Relaxed crystal structures

Na2FeO3 (Cc), relaxed in r2SCAN+U:
{"group": "Cc", "cell": {"a": 5.52, "b": 10.046, "c": 5.186, "beta": 105.94}, "sites": [["Na", "4a", 0, 0.0926, 0], ["Na", "4a", 0.002, 0.245, 0.516], ["Fe", "4a", 0.0248, 0.4362, 0.0267], ["O", "4a", 0.1682, 0.289, 0.1801], ["O", "4a", 0.2156, 0.4276, 0.7799], ["O", "4a", 0.3084, 0.0494, 0.7534]]}

KFeO2 (R-3m), relaxed in r2SCAN+U:
{"group": "R-3m", "cell": {"a": 3.098, "c": 18.09}, "sites": [["K", "3a", 0, 0, 0], ["Fe", "3b", 0, 0, 0.5], ["O", "6c", 0, 0, 0.2253]]}
